Relaxed surfaces of HfTa3C4 (Pm-3m)

Miller indices refer to the conventional cell with roughly a = 4.5 Å. A slab's termination, or an adsorbate's site, needn't be the most stable one. Unless it was free, the lattice is the bulk crystal's, which may come from another functional.

A (100) slab (8 C, 2 Hf and 6 Ta atoms), relaxed in r2SCAN with the first 8 atoms held:
16
Lattice="4.5003 0 0 0 4.5003 0 0 0 21.7504" pbc="T T F"
C 0 0 6.168
C 2.25 2.25 6.239
Ta 2.25 0 6.402
Ta 0 2.25 6.402
Hf 0 0 8.5
C 2.25 0 8.5
C 0 2.25 8.5
Ta 2.25 2.25 8.5
Ta 2.25 0 10.676
Ta 0 2.25 10.676
C 0 0 10.773
C 2.25 2.25 10.774
Ta 2.25 2.25 12.827
Hf 0 0 12.948
C 2.25 0 12.996
C 0 2.25 12.996

A (100) slab with O added as an adsorbate (16 C, 4 Hf, 1 O and 12 Ta atoms), relaxed in r2SCAN with the first 16 atoms held:
33
Lattice="4.5003 4.5003 0 -4.5003 4.5003 0 0 0 21.7504" pbc="T T F"
C 0 0 6.168
C -2.25 2.25 6.239
C 2.25 2.25 6.239
C 0 4.5 6.168
Ta 0 2.25 6.402
Ta -2.25 4.5 6.402
Ta 2.25 4.5 6.402
Ta 0 6.75 6.402
Hf 0 0 8.5
Ta -2.25 2.25 8.5
C 0 2.25 8.5
Ta 2.25 2.25 8.5
C -2.25 4.5 8.5
Hf 0 4.5 8.5
C 2.25 4.5 8.5
C 0 6.75 8.5
Ta 0.064 2.25 10.711
Ta 2.25 4.436 10.711
Ta -2.25 4.564 10.711
Ta -0.064 6.75 10.711
C 0 0 10.779
C -2.25 2.25 10.767
C 2.25 2.25 10.778
C 0 4.5 10.779
Ta -2.25 2.25 12.813
Hf 0 0 12.976
C -0.03 2.25 12.973
C -2.25 4.47 12.973
Hf 0 4.5 12.976
C 2.25 4.531 12.973
C 0.03 6.75 12.973
Ta 2.25 2.25 13.401
O 2.25 2.25 15.134

A (100) slab with O added as an adsorbate (16 C, 4 Hf, 1 O and 12 Ta atoms), relaxed in r2SCAN with the first 16 atoms held:
33
Lattice="4.5003 4.5003 0 -4.5003 4.5003 0 0 0 21.7504" pbc="T T F"
C 0 2.25 6.238
C -2.25 4.5 6.238
C 2.25 4.5 6.238
C 0 6.75 6.238
Hf 0 0 6.293
Hf 0 4.5 6.293
Ta -2.25 2.25 6.415
Ta 2.25 2.25 6.415
C 0 0 8.5
C -2.25 2.25 8.5
Ta 0 2.25 8.5
C 2.25 2.25 8.5
Ta -2.25 4.5 8.5
C 0 4.5 8.5
Ta 2.25 4.5 8.5
Ta 0 6.75 8.5
Hf 0 0.029 10.721
Ta -2.188 2.25 10.684
C 0 2.25 10.744
Ta 2.188 2.25 10.684
Hf 0 4.471 10.721
C -2.25 4.5 10.799
C 2.25 4.5 10.799
C 0 6.75 10.787
Ta -2.25 4.5 12.877
Ta 2.25 4.5 12.877
Ta 0 6.75 12.851
C -2.235 6.75 13.006
C 2.235 6.75 13.006
C 0 4.54 13.055
C 0 8.961 13.055
Ta 0 2.25 13.446
O 0 2.25 15.17

A (100) slab (16 C, 4 Hf and 12 Ta atoms), relaxed in r2SCAN with the first 16 atoms held:
32
Lattice="4.5003 4.5003 0 -4.5003 4.5003 0 0 0 21.7504" pbc="T T F"
C 0 2.25 6.238
C -2.25 4.5 6.238
C 2.25 4.5 6.238
C 0 6.75 6.238
Hf 0 0 6.293
Hf 0 4.5 6.293
Ta -2.25 2.25 6.415
Ta 2.25 2.25 6.415
C 0 0 8.5
C -2.25 2.25 8.5
Ta 0 2.25 8.5
C 2.25 2.25 8.5
Ta -2.25 4.5 8.5
C 0 4.5 8.5
Ta 2.25 4.5 8.5
Ta 0 6.75 8.5
Hf 0 0 10.701
Ta -2.25 2.25 10.662
Ta 2.25 2.25 10.662
Hf 0 4.5 10.701
C 0 2.25 10.794
C -2.25 4.5 10.794
C 2.25 4.5 10.794
C 0 6.75 10.794
Ta 0 2.25 12.851
Ta -2.25 4.5 12.851
Ta 2.25 4.5 12.851
Ta 0 6.75 12.851
C -2.25 2.25 13.013
C 2.25 2.25 13.013
C 0 0 13.058
C 0 4.5 13.058
